Relaxed structures from a DFT study of these cases:
- a 2-atom Ru cluster on α-cristobalite SiO2(101) with 4.9 Si-CH3 per nm²
- a single Ru adatom on α-cristobalite SiO2(101) with 4.9 Si-CH3 per nm²
- a 3-atom Ru cluster on α-cristobalite SiO2(101) with 4.9 Si-CH3 per nm²
- a 4-atom Ru cluster on α-cristobalite SiO2(101) with 4.9 Si-CH3 per nm²
- a 5-atom Ru cluster on α-cristobalite SiO2(101) with 4.9 Si-CH3 per nm²
- a 6-atom Ru cluster on α-cristobalite SiO2(101) with 4.9 Si-CH3 per nm²

They can include metastable forms and reference structures, such as a clean host or a free molecule. Learned potentials proposed many of the starting structures, and made any amorphous part.

A slab (C8H32O56RuSi32, net moment 2 μB), relaxed in r2SCAN+rVV10 with the first 40 atoms held:
129
Lattice="12.8567 0 0 -2.0524 12.6918 0 0 0 27.8" pbc="T T F"
H 7.08 2.814 2
H 3.353 5.987 2
H -0.375 9.16 2
H 8.755 12.333 2
H 1.73 0.184 2.474
H 10.859 3.357 2.474
H 7.132 6.53 2.474
H 3.405 9.703 2.474
O 5.86 1.102 3.332
O 2.133 4.275 3.332
O 11.262 7.448 3.332
O 7.535 10.621 3.332
Si 6.589 2.542 3.355
Si 2.862 5.715 3.355
Si -0.866 8.888 3.355
Si 8.264 12.061 3.355
Si 2.254 0.294 3.843
O 9.266 0.518 3.774
Si 11.383 3.467 3.843
O 5.539 3.691 3.774
Si 7.656 6.64 3.843
O 1.812 6.864 3.774
Si 3.929 9.813 3.843
O 10.942 10.037 3.774
O 0 2.816 3.898
O 9.129 5.989 3.898
O 5.402 9.162 3.898
O 1.675 12.335 3.898
Si 5.232 0.017 4.345
O 2.383 1.84 4.29
Si 1.505 3.19 4.345
O 11.512 5.013 4.29
Si 10.634 6.363 4.345
O 7.785 8.186 4.29
Si 6.907 9.536 4.345
O 4.058 11.359 4.29
O 7.806 2.577 4.414
O 4.078 5.75 4.414
O 0.351 8.923 4.414
O 9.48 12.096 4.414
Si 9.104 1.721 4.84
Si 5.375 4.891 4.84
Si 1.648 8.066 4.841
Si 10.778 11.239 4.842
O 10.409 2.674 4.865
O 6.678 5.848 4.866
O 2.954 9.019 4.866
O -0.774 12.192 4.866
O 5.284 0.641 5.836
O 1.565 3.821 5.834
O 10.695 6.994 5.833
O 6.902 10.128 5.856
O 8.908 1.124 6.325
O 5.176 4.268 6.313
O 1.445 7.458 6.319
O 10.564 10.645 6.324
Si 1.062 3.559 7.344
Si 10.18 6.742 7.341
Si 4.795 0.401 7.353
O 0.336 2.122 7.384
O 9.406 5.328 7.37
Si 6.477 9.932 7.404
O 2.036 11.652 7.444
O 5.72 8.518 7.581
O -0.108 10.139 7.718
O 11.067 0.618 7.772
Si 9.613 1.314 7.765
O 3.749 1.557 7.77
O 7.327 3.751 7.785
Si 5.863 4.433 7.763
O 0.015 4.709 7.773
O 3.596 6.952 7.772
Si 2.122 7.621 7.775
O 9.162 7.916 7.766
Si -1.578 10.798 7.766
O 5.463 11.113 7.851
O 6.029 5.995 8.148
O 9.777 2.872 8.165
O 2.276 9.169 8.2
O -1.431 12.351 8.199
Si 12.549 0.983 8.337
Si 8.806 4.167 8.324
Si 1.351 10.495 8.35
O 6.041 0.504 8.386
O 2.289 3.619 8.401
O 11.406 6.764 8.399
Si 5.064 7.28 8.382
O 7.772 10.026 8.364
O 4.904 3.716 8.848
O 1.175 6.865 8.842
O 8.662 0.607 8.862
Si 3.592 2.756 8.855
Si -0.141 5.912 8.854
Si 9.028 9.117 8.854
O 10.367 10.037 8.857
Si 5.29 12.36 8.875
C 12.434 1.519 10.098
C 8.701 4.694 10.089
C 1.141 10.997 10.111
H 11.649 2.271 10.204
H 7.883 5.407 10.213
C 4.893 7.54 10.213
H 0.318 11.71 10.195
H 9.615 5.175 10.44
H 0.506 1.953 10.469
H 3.93 8.088 10.523
H 2.036 11.454 10.531
H 2.631 1.351 10.641
C 3.408 2.111 10.569
C -0.327 5.284 10.574
H 8.025 7.725 10.622
C 8.818 8.47 10.562
H 12.174 0.67 10.734
H 8.497 3.834 10.731
H 11.724 4.556 10.665
H 4.751 6.579 10.723
H 5.818 7.949 10.745
Ru 4.965 9.687 10.689
H 0.899 10.125 10.721
C 5.087 11.877 10.653
H 4.348 1.657 10.891
H 0.6 4.798 10.889
H 9.75 8.001 10.887
H 4.099 11.37 10.939
H 5.991 11.316 11.069
H 7.11 0.067 11.302
H 3.169 2.915 11.27
H -0.525 6.104 11.267
H 8.572 9.272 11.261

A slab (C8H32O56RuSi32, net moment 2 μB), relaxed in r2SCAN+rVV10 with the first 40 atoms held:
129
Lattice="12.8567 0 0 -2.0524 12.6918 0 0 0 27.8" pbc="T T F"
H 7.08 2.814 2
H 3.353 5.987 2
H -0.375 9.16 2
H 8.755 12.333 2
H 1.73 0.184 2.474
H 10.859 3.357 2.474
H 7.132 6.53 2.474
H 3.405 9.703 2.474
O 5.86 1.102 3.332
O 2.133 4.275 3.332
O 11.262 7.448 3.332
O 7.535 10.621 3.332
Si 6.589 2.542 3.355
Si 2.862 5.715 3.355
Si -0.866 8.888 3.355
Si 8.264 12.061 3.355
Si 2.254 0.294 3.843
O 9.266 0.518 3.774
Si 11.383 3.467 3.843
O 5.539 3.691 3.774
Si 7.656 6.64 3.843
O 1.812 6.864 3.774
Si 3.929 9.813 3.843
O 10.942 10.037 3.774
O 0 2.816 3.898
O 9.129 5.989 3.898
O 5.402 9.162 3.898
O 1.675 12.335 3.898
Si 5.232 0.017 4.345
O 2.383 1.84 4.29
Si 1.505 3.19 4.345
O 11.512 5.013 4.29
Si 10.634 6.363 4.345
O 7.785 8.186 4.29
Si 6.907 9.536 4.345
O 4.058 11.359 4.29
O 7.806 2.577 4.414
O 4.078 5.75 4.414
O 0.351 8.923 4.414
O 9.48 12.096 4.414
Si 9.101 1.718 4.834
Si 5.377 4.894 4.845
Si 1.649 8.067 4.84
Si 10.777 11.239 4.843
O 10.407 2.67 4.867
O 6.681 5.848 4.864
O 2.954 9.02 4.864
O -0.775 12.193 4.865
O 5.288 0.646 5.834
O 1.525 3.8 5.847
O 10.676 6.976 5.84
O 6.959 10.17 5.833
O 8.877 1.072 6.293
O 5.189 4.307 6.334
O 1.445 7.47 6.321
O 10.574 10.645 6.327
Si 4.764 0.392 7.338
Si 6.445 9.908 7.339
Si 1.037 3.578 7.37
Si 10.186 6.756 7.361
O 5.717 8.472 7.372
O 1.952 11.663 7.37
O 0.286 2.153 7.468
O 9.449 5.33 7.477
Si 9.558 1.242 7.739
O 11.031 0.586 7.763
O 3.74 1.565 7.757
O 7.333 3.806 7.819
Si 5.861 4.467 7.796
O 0.021 4.752 7.809
O 3.593 6.966 7.783
Si 2.128 7.642 7.774
O 9.146 7.925 7.758
O -0.152 10.128 7.809
Si -1.616 10.806 7.789
O 5.401 11.062 7.77
O 9.721 2.818 8.084
O 6 6.018 8.237
O 2.28 9.201 8.185
O -1.461 12.362 8.214
Si 5.071 7.347 8.344
Si 1.338 10.516 8.335
O 5.985 0.424 8.404
Si 12.492 0.975 8.363
O 2.288 3.63 8.398
Si 8.821 4.154 8.39
O 11.429 6.845 8.391
O 7.667 9.97 8.4
O 8.607 0.534 8.831
Si 3.586 2.76 8.848
O 4.905 3.706 8.853
Si -0.145 5.971 8.873
O 1.184 6.906 8.851
Si 8.973 9.111 8.853
O 10.278 10.075 8.858
Si 5.242 12.263 8.852
C 12.326 1.437 10.15
C 4.953 7.931 10.09
C 1.254 11.065 10.094
C 8.743 4.545 10.197
H 4.119 8.63 10.182
H 0.436 11.777 10.215
H 12.357 2.583 10.338
Ru 10.641 3.164 10.306
H 8.959 5.599 10.38
H 5.855 8.442 10.427
H 2.169 11.554 10.43
H 11.482 0.918 10.624
H 2.524 1.43 10.624
C 3.373 2.11 10.556
H 7.724 4.356 10.555
C -0.335 5.476 10.635
H 7.966 7.716 10.618
C 8.765 8.457 10.561
C 5.068 11.647 10.577
H 0.352 1.161 10.733
H 4.273 10.908 10.675
H 4.763 7.093 10.763
H 1.058 10.215 10.751
H 4.266 1.562 10.865
H 11.58 4.934 10.879
H 9.692 7.985 10.895
H 6.001 11.181 10.901
H 0.507 4.868 10.968
H 9.297 3.946 11.091
H -0.353 6.383 11.249
H 3.216 2.923 11.266
H 8.532 9.263 11.261
H 4.854 12.474 11.257

A slab (C8H32O56RuSi32), relaxed in r2SCAN+rVV10 with the first 40 atoms held:
129
Lattice="12.8567 0 0 -2.0524 12.6918 0 0 0 27.8" pbc="T T F"
H 7.08 2.814 2
H 3.353 5.987 2
H -0.375 9.16 2
H 8.755 12.333 2
H 1.73 0.184 2.474
H 10.859 3.357 2.474
H 7.132 6.53 2.474
H 3.405 9.703 2.474
O 5.86 1.102 3.332
O 2.133 4.275 3.332
O 11.262 7.448 3.332
O 7.535 10.621 3.332
Si 6.589 2.542 3.355
Si 2.862 5.715 3.355
Si -0.866 8.888 3.355
Si 8.264 12.061 3.355
Si 2.254 0.294 3.843
O 9.266 0.518 3.774
Si 11.383 3.467 3.843
O 5.539 3.691 3.774
Si 7.656 6.64 3.843
O 1.812 6.864 3.774
Si 3.929 9.813 3.843
O 10.942 10.037 3.774
O 0 2.816 3.898
O 9.129 5.989 3.898
O 5.402 9.162 3.898
O 1.675 12.335 3.898
Si 5.232 0.017 4.345
O 2.383 1.84 4.29
Si 1.505 3.19 4.345
O 11.512 5.013 4.29
Si 10.634 6.363 4.345
O 7.785 8.186 4.29
Si 6.907 9.536 4.345
O 4.058 11.359 4.29
O 7.806 2.577 4.414
O 4.078 5.75 4.414
O 0.351 8.923 4.414
O 9.48 12.096 4.414
Si 9.103 1.721 4.842
Si 5.374 4.892 4.842
Si 1.649 8.065 4.844
Si 10.779 11.241 4.837
O 10.409 2.671 4.866
O 6.681 5.844 4.864
O 2.953 9.02 4.864
O -0.774 12.193 4.866
O 5.261 0.627 5.843
O 1.54 3.8 5.844
O 10.678 6.975 5.842
O 6.972 10.146 5.853
O 8.885 1.126 6.324
O 5.154 4.286 6.316
O 1.444 7.468 6.325
O 10.56 10.638 6.312
Si 4.71 0.36 7.335
Si 1.002 3.538 7.343
O 9.39 5.254 7.343
Si 10.134 6.684 7.332
O 5.606 8.429 7.266
Si 6.369 9.843 7.319
O 0.244 2.112 7.373
O 1.888 11.633 7.362
O 9.086 7.846 7.743
O 10.988 0.589 7.832
Si 9.524 1.268 7.798
O 3.691 1.534 7.764
O 7.262 3.758 7.817
Si 5.801 4.446 7.786
O -0.028 4.707 7.762
Si 2.078 7.623 7.804
Si -1.669 10.791 7.788
O 5.357 11.021 7.754
O 3.533 6.932 7.864
O -0.214 10.096 7.852
O 5.96 5.998 8.201
O 2.222 9.181 8.223
O -1.508 12.34 8.227
O 9.665 2.811 8.258
Si 8.746 4.153 8.349
Si 5.043 7.334 8.335
O 5.929 0.378 8.403
Si 12.478 0.982 8.355
O 2.211 3.57 8.419
O 11.329 6.729 8.421
Si 1.281 10.5 8.355
O 7.515 9.796 8.493
O 8.553 0.49 8.83
O 4.831 3.7 8.836
O 1.086 6.887 8.841
O 10.168 10.056 8.803
Si 5.193 12.226 8.834
Si 3.533 2.729 8.856
Si -0.198 5.897 8.858
Si 8.93 9.013 8.853
C 12.399 1.544 10.11
C 8.654 4.774 10.08
H 7.934 5.594 10.141
C 5.066 7.963 10.057
H 4.326 8.78 10.145
C 1.206 11.078 10.105
H 11.568 2.242 10.233
H 0.368 11.769 10.223
H 0.452 2.049 10.435
H 9.614 5.141 10.444
H 2.11 11.597 10.422
C 3.369 2.09 10.574
C -0.356 5.255 10.575
C 8.633 8.465 10.573
C 4.994 11.602 10.557
H 2.564 1.363 10.675
H 11.718 4.503 10.669
H 4.729 7.153 10.716
H 4.173 10.893 10.658
H 12.222 0.694 10.773
H 8.317 3.98 10.751
Ru 6.702 8.931 10.784
H 1.042 10.233 10.777
H 4.3 1.604 10.875
H 0.587 4.799 10.883
H 9.083 7.541 10.93
H 5.911 11.11 10.931
H 4.808 12.43 11.246
H 3.182 2.91 11.271
H -0.578 6.069 11.269
H 8.912 9.283 11.282
H 6.791 7.588 11.506
H 6.351 8.854 12.303

A slab (C8H32O56RuSi32, net moment 2 μB), relaxed in PBEsol with the first 40 atoms held:
129
Lattice="12.8567 0 0 -2.0524 12.6918 0 0 0 27.8" pbc="T T F"
H 7.08 2.814 2
H 3.353 5.987 2
H -0.375 9.16 2
H 8.755 12.333 2
H 1.73 0.184 2.474
H 10.859 3.357 2.474
H 7.132 6.53 2.474
H 3.405 9.703 2.474
O 5.86 1.102 3.332
O 2.133 4.275 3.332
O 11.262 7.448 3.332
O 7.535 10.621 3.332
Si 6.589 2.542 3.355
Si 2.862 5.715 3.355
Si -0.866 8.888 3.355
Si 8.264 12.061 3.355
Si 2.254 0.294 3.843
O 9.266 0.518 3.774
Si 11.383 3.467 3.843
O 5.539 3.691 3.774
Si 7.656 6.64 3.843
O 1.812 6.864 3.774
Si 3.929 9.813 3.843
O 10.942 10.037 3.774
O 0 2.816 3.898
O 9.129 5.989 3.898
O 5.402 9.162 3.898
O 1.675 12.335 3.898
Si 5.232 0.017 4.345
O 2.383 1.84 4.29
Si 1.505 3.19 4.345
O 11.512 5.013 4.29
Si 10.634 6.363 4.345
O 7.785 8.186 4.29
Si 6.907 9.536 4.345
O 4.058 11.359 4.29
O 7.806 2.577 4.414
O 4.078 5.75 4.414
O 0.351 8.923 4.414
O 9.48 12.096 4.414
Si 9.104 1.718 4.846
O 10.413 2.672 4.884
Si 5.381 4.892 4.858
O 6.687 5.85 4.881
Si 1.652 8.065 4.854
O 2.96 9.021 4.882
Si 10.781 11.239 4.857
O -0.768 12.195 4.882
O 5.279 0.63 5.852
O 1.523 3.809 5.853
O 10.671 6.966 5.853
O 6.953 10.153 5.851
O 8.872 1.084 6.317
O 1.44 7.473 6.345
O 5.198 4.3 6.355
O 10.577 10.663 6.358
Si 4.768 0.367 7.368
O 0.304 2.111 7.442
Si 1.038 3.554 7.38
Si 10.183 6.741 7.381
O 5.713 8.447 7.414
Si 6.443 9.887 7.367
O 1.966 11.627 7.413
O 9.441 5.314 7.507
O 11.033 0.562 7.783
Si 9.559 1.231 7.771
O 3.726 1.53 7.8
Si 5.866 4.45 7.83
O 3.589 6.939 7.816
Si 2.119 7.621 7.811
O 9.137 7.912 7.779
Si -1.62 10.807 7.835
O 5.391 11.043 7.799
O 7.34 3.781 7.869
O -0.007 4.702 7.851
O -0.155 10.117 7.857
O 9.741 2.805 8.157
O 6.005 6 8.293
O 2.273 9.172 8.269
O -1.461 12.356 8.309
O 5.991 0.42 8.44
Si 12.488 0.981 8.394
O 2.286 3.618 8.417
O 11.429 6.836 8.416
Si 5.062 7.327 8.399
O 7.662 9.96 8.44
Si 1.334 10.501 8.403
Si 8.827 4.15 8.457
O 8.617 0.514 8.872
Si 3.579 2.739 8.886
O 4.907 3.681 8.889
Si -0.161 5.933 8.913
O 1.183 6.855 8.886
Si 8.969 9.09 8.892
O 10.277 10.059 8.904
Si 5.245 12.244 8.893
C 12.298 1.552 10.15
H 12.384 2.727 10.234
C 4.94 7.89 10.154
H 4.152 8.654 10.242
C 1.252 11.054 10.164
Ru 10.671 3.24 10.316
C 8.771 4.5 10.273
H 0.47 11.822 10.273
H 8.922 5.569 10.489
H 5.88 8.325 10.524
H 2.202 11.483 10.515
C 3.347 2.131 10.613
H 7.767 4.231 10.649
C 8.769 8.435 10.606
C 5.079 11.641 10.629
H 11.417 1.092 10.65
H 2.481 1.457 10.693
C -0.366 5.479 10.69
H 7.955 7.697 10.671
H 4.265 10.912 10.746
H 0.311 1.286 10.774
H 4.67 7.043 10.804
H 0.991 10.206 10.815
H 4.239 1.581 10.947
H 9.703 7.947 10.926
H 6.018 11.157 10.939
H 11.541 4.917 10.952
H 0.492 4.901 11.061
H 9.368 3.889 11.195
H 3.189 2.978 11.299
H -0.426 6.411 11.28
H 8.557 9.251 11.313
H 4.894 12.486 11.31

A slab (C8H32O56RuSi32, net moment 2 μB), relaxed in rev-vdW-DF2 with the first 40 atoms held:
129
Lattice="12.8567 0 0 -2.0524 12.6918 0 0 0 27.8" pbc="T T F"
H 7.08 2.814 2
H 3.353 5.987 2
H -0.375 9.16 2
H 8.755 12.333 2
H 1.73 0.184 2.474
H 10.859 3.357 2.474
H 7.132 6.53 2.474
H 3.405 9.703 2.474
O 5.86 1.102 3.332
O 2.133 4.275 3.332
O 11.262 7.448 3.332
O 7.535 10.621 3.332
Si 6.589 2.542 3.355
Si 2.862 5.715 3.355
Si -0.866 8.888 3.355
Si 8.264 12.061 3.355
Si 2.254 0.294 3.843
O 9.266 0.518 3.774
Si 11.383 3.467 3.843
O 5.539 3.691 3.774
Si 7.656 6.64 3.843
O 1.812 6.864 3.774
Si 3.929 9.813 3.843
O 10.942 10.037 3.774
O 0 2.816 3.898
O 9.129 5.989 3.898
O 5.402 9.162 3.898
O 1.675 12.335 3.898
Si 5.232 0.017 4.345
O 2.383 1.84 4.29
Si 1.505 3.19 4.345
O 11.512 5.013 4.29
Si 10.634 6.363 4.345
O 7.785 8.186 4.29
Si 6.907 9.536 4.345
O 4.058 11.359 4.29
O 7.806 2.577 4.414
O 4.078 5.75 4.414
O 0.351 8.923 4.414
O 9.48 12.096 4.414
Si 9.102 1.715 4.851
O 10.414 2.672 4.894
Si 5.378 4.889 4.863
O 6.689 5.848 4.891
Si 1.65 8.063 4.859
O 2.961 9.021 4.891
Si 10.779 11.235 4.861
O -0.767 12.195 4.891
O 5.285 0.647 5.85
O 1.525 3.812 5.857
O 10.675 6.978 5.854
O 6.958 10.166 5.85
O 8.866 1.059 6.316
O 1.435 7.453 6.345
O 5.178 4.284 6.355
O 10.567 10.632 6.353
Si 4.758 0.386 7.364
Si 1.031 3.577 7.388
Si 10.177 6.753 7.382
O 5.713 8.453 7.409
Si 6.437 9.901 7.365
O 1.952 11.643 7.398
O 0.29 2.135 7.473
O 9.448 5.313 7.504
O 11.043 0.537 7.775
Si 9.568 1.215 7.766
O 3.711 1.552 7.791
O 7.345 3.748 7.827
Si 5.874 4.435 7.819
O -0.008 4.742 7.839
O 3.601 6.911 7.8
Si 2.137 7.616 7.803
O 9.118 7.92 7.777
O -0.144 10.08 7.833
Si -1.607 10.785 7.821
O 5.373 11.054 7.79
O 9.761 2.796 8.128
O 2.317 9.179 8.225
O 6.04 5.992 8.265
O -1.425 12.346 8.257
Si 12.502 0.957 8.391
O 2.28 3.645 8.434
Si 8.828 4.128 8.429
O 11.417 6.861 8.432
Si 5.078 7.311 8.384
O 7.654 9.98 8.449
Si 1.347 10.489 8.378
O 5.976 0.434 8.45
O 8.617 0.516 8.878
Si 3.574 2.754 8.893
O 4.915 3.688 8.9
Si -0.158 5.965 8.919
O 1.189 6.891 8.899
Si 8.962 9.102 8.897
O 10.282 10.064 8.908
Si 5.234 12.252 8.897
C 12.313 1.437 10.181
C 8.714 4.493 10.248
C 4.935 7.849 10.153
C 1.244 11.019 10.152
H 12.342 2.597 10.35
H 4.13 8.592 10.253
H 0.438 11.757 10.273
Ru 10.618 3.147 10.37
H 8.892 5.558 10.454
H 5.861 8.297 10.539
H 2.175 11.471 10.516
C 3.353 2.126 10.62
H 7.688 4.259 10.585
C 8.769 8.437 10.614
C 5.076 11.628 10.631
H 11.465 0.907 10.655
H 2.509 1.429 10.698
C -0.352 5.486 10.695
H 7.972 7.682 10.677
H 4.269 10.892 10.743
H 0.344 1.172 10.777
H 4.681 6.984 10.784
H 1.008 10.151 10.787
H 4.261 1.599 10.949
H 11.58 4.894 10.932
H 9.712 7.969 10.936
H 6.019 11.147 10.932
H 0.518 4.918 11.052
H 9.272 3.898 11.167
H 3.175 2.963 11.312
H -0.428 6.405 11.3
H 8.535 9.245 11.322
H 4.888 12.462 11.323

A slab (C8H32O56Ru2Si32, net moment 4 μB), relaxed in r2SCAN+rVV10 with the first 40 atoms held:
130
Lattice="12.8567 0 0 -2.0524 12.6918 0 0 0 27.8" pbc="T T F"
H 7.08 2.814 2
H 3.353 5.987 2
H -0.375 9.16 2
H 8.755 12.333 2
H 1.73 0.184 2.474
H 10.859 3.357 2.474
H 7.132 6.53 2.474
H 3.405 9.703 2.474
O 5.86 1.102 3.332
O 2.133 4.275 3.332
O 11.262 7.448 3.332
O 7.535 10.621 3.332
Si 6.589 2.542 3.355
Si 2.862 5.715 3.355
Si -0.866 8.888 3.355
Si 8.264 12.061 3.355
Si 2.254 0.294 3.843
O 9.266 0.518 3.774
Si 11.383 3.467 3.843
O 5.539 3.691 3.774
Si 7.656 6.64 3.843
O 1.812 6.864 3.774
Si 3.929 9.813 3.843
O 10.942 10.037 3.774
O 0 2.816 3.898
O 9.129 5.989 3.898
O 5.402 9.162 3.898
O 1.675 12.335 3.898
Si 5.232 0.017 4.345
O 2.383 1.84 4.29
Si 1.505 3.19 4.345
O 11.512 5.013 4.29
Si 10.634 6.363 4.345
O 7.785 8.186 4.29
Si 6.907 9.536 4.345
O 4.058 11.359 4.29
O 7.806 2.577 4.414
O 4.078 5.75 4.414
O 0.351 8.923 4.414
O 9.48 12.096 4.414
Si 9.103 1.72 4.843
Si 5.375 4.893 4.841
Si 1.649 8.067 4.84
Si 10.777 11.239 4.843
O 10.408 2.673 4.865
O 6.681 5.845 4.865
O 2.954 9.019 4.866
O -0.774 12.192 4.865
O 5.272 0.633 5.841
O 1.557 3.803 5.842
O 10.673 6.972 5.845
O 6.949 10.155 5.839
O 8.895 1.126 6.325
O 5.157 4.295 6.321
O 1.439 7.47 6.322
O 10.568 10.642 6.324
Si 4.74 0.368 7.341
Si 1.024 3.531 7.338
Si 10.136 6.716 7.345
Si 6.421 9.892 7.34
O 0.261 2.112 7.371
O 9.391 5.289 7.393
O 5.672 8.463 7.369
O 1.928 11.637 7.369
O -0.011 4.705 7.745
O 11.005 0.597 7.829
Si 9.541 1.278 7.796
O 3.711 1.538 7.764
O 7.278 3.761 7.804
Si 5.817 4.447 7.786
O 3.561 6.945 7.817
Si 2.104 7.632 7.784
O 9.115 7.887 7.768
O -0.177 10.111 7.824
Si -1.64 10.794 7.795
O 5.385 11.055 7.762
O 9.698 2.83 8.23
O 5.977 6 8.213
O 2.245 9.181 8.22
O -1.484 12.347 8.223
Si 5.052 7.33 8.349
O 5.953 0.399 8.414
Si 12.494 0.981 8.353
O 2.227 3.573 8.421
Si 8.756 4.152 8.361
O 11.363 6.75 8.41
O 7.635 9.93 8.41
Si 1.31 10.507 8.353
O 8.569 0.53 8.843
O 4.846 3.706 8.84
Si -0.166 5.915 8.807
O 1.132 6.876 8.833
O 10.248 10.05 8.848
Si 3.551 2.729 8.859
Si 8.947 9.08 8.863
Si 5.22 12.246 8.856
C 12.418 1.551 10.108
C 8.633 4.696 10.117
C 4.97 7.888 10.104
C 1.228 11.066 10.108
H 11.569 2.228 10.237
H 7.79 5.382 10.23
H 4.13 8.574 10.233
H 0.398 11.765 10.231
H 0.465 2.077 10.418
H 5.874 8.406 10.425
H 2.138 11.571 10.433
C -0.318 5.241 10.531
H 9.517 5.213 10.499
C 3.383 2.091 10.577
H 11.681 4.556 10.564
C 8.766 8.435 10.574
C 5.051 11.603 10.571
H 2.576 1.367 10.676
H 7.979 7.686 10.661
H 4.246 10.876 10.668
H 12.27 0.703 10.78
H 8.446 3.837 10.765
H 0.607 4.724 10.802
H 4.811 7.037 10.769
H 1.051 10.218 10.772
H 4.312 1.602 10.878
H 9.702 7.965 10.896
H 5.981 11.116 10.872
H -0.436 6.15 11.183
H 3.199 2.91 11.277
H 8.547 9.244 11.275
H 4.861 12.419 11.272
Ru 11.54 5.29 12.747
Ru 10.642 7.047 13.51

A slab (C8H32O56Ru2Si32, net moment 4 μB), relaxed in r2SCAN+rVV10 with the first 40 atoms held:
130
Lattice="12.8567 0 0 -2.0524 12.6918 0 0 0 27.8" pbc="T T F"
H 7.08 2.814 2
H 3.353 5.987 2
H -0.375 9.16 2
H 8.755 12.333 2
H 1.73 0.184 2.474
H 10.859 3.357 2.474
H 7.132 6.53 2.474
H 3.405 9.703 2.474
O 5.86 1.102 3.332
O 2.133 4.275 3.332
O 11.262 7.448 3.332
O 7.535 10.621 3.332
Si 6.589 2.542 3.355
Si 2.862 5.715 3.355
Si -0.866 8.888 3.355
Si 8.264 12.061 3.355
Si 2.254 0.294 3.843
O 9.266 0.518 3.774
Si 11.383 3.467 3.843
O 5.539 3.691 3.774
Si 7.656 6.64 3.843
O 1.812 6.864 3.774
Si 3.929 9.813 3.843
O 10.942 10.037 3.774
O 0 2.816 3.898
O 9.129 5.989 3.898
O 5.402 9.162 3.898
O 1.675 12.335 3.898
Si 5.232 0.017 4.345
O 2.383 1.84 4.29
Si 1.505 3.19 4.345
O 11.512 5.013 4.29
Si 10.634 6.363 4.345
O 7.785 8.186 4.29
Si 6.907 9.536 4.345
O 4.058 11.359 4.29
O 7.806 2.577 4.414
O 4.078 5.75 4.414
O 0.351 8.923 4.414
O 9.48 12.096 4.414
Si 9.103 1.72 4.843
Si 5.375 4.893 4.842
Si 1.649 8.067 4.84
Si 10.777 11.239 4.843
O 10.409 2.672 4.865
O 6.681 5.845 4.865
O 2.954 9.018 4.866
O -0.774 12.192 4.865
O 5.272 0.633 5.842
O 1.557 3.801 5.843
O 10.675 6.975 5.845
O 6.949 10.155 5.84
O 8.892 1.124 6.324
O 5.158 4.294 6.321
O 1.438 7.47 6.322
O 10.566 10.641 6.323
Si 4.743 0.363 7.342
Si 1.025 3.523 7.338
Si 10.135 6.705 7.342
Si 6.421 9.885 7.341
O 0.267 2.102 7.368
O 9.392 5.276 7.369
O 5.674 8.455 7.367
O 1.937 11.629 7.366
O -0.014 4.695 7.747
O 11.005 0.592 7.821
Si 9.541 1.273 7.794
O 3.71 1.529 7.769
O 7.277 3.757 7.806
Si 5.816 4.444 7.787
O 3.56 6.941 7.815
Si 2.101 7.627 7.785
O 9.11 7.87 7.775
O -0.174 10.108 7.816
Si -1.639 10.787 7.793
O 5.384 11.046 7.766
O 9.696 2.825 8.23
O 5.974 5.996 8.217
O 2.245 9.174 8.226
O -1.487 12.338 8.229
Si 5.049 7.326 8.348
O 5.957 0.395 8.413
Si 12.493 0.975 8.352
O 2.227 3.566 8.422
Si 8.759 4.15 8.353
O 11.358 6.732 8.414
O 7.639 9.922 8.406
Si 1.311 10.502 8.351
O 8.572 0.521 8.84
O 4.846 3.7 8.839
Si -0.169 5.903 8.811
O 1.128 6.867 8.831
O 10.253 10.033 8.842
Si 3.551 2.722 8.86
Si 8.947 9.07 8.863
Si 5.221 12.24 8.858
C 12.409 1.549 10.104
C 8.65 4.721 10.101
C 4.959 7.889 10.102
C 1.223 11.07 10.102
H 11.592 2.266 10.216
H 7.815 5.416 10.206
H 4.133 8.594 10.218
H 0.409 11.788 10.212
H 0.474 2.028 10.436
H 5.87 8.387 10.434
H 2.141 11.553 10.438
C -0.305 5.228 10.535
H 9.545 5.233 10.462
C 3.386 2.091 10.581
H 11.714 4.524 10.594
C 8.762 8.439 10.58
C 5.053 11.603 10.575
H 2.581 1.365 10.686
H 7.958 7.709 10.671
H 4.25 10.873 10.673
H 12.203 0.708 10.771
H 8.465 3.877 10.77
H 0.639 4.726 10.779
H 4.772 7.042 10.765
H 1.016 10.228 10.766
H 4.317 1.605 10.882
H 9.686 7.949 10.904
H 5.984 11.119 10.878
H -0.433 6.141 11.186
H 3.202 2.912 11.278
H 8.563 9.258 11.275
H 4.861 12.421 11.274
Ru 11.872 5.205 12.852
Ru 10.189 6.325 13.473
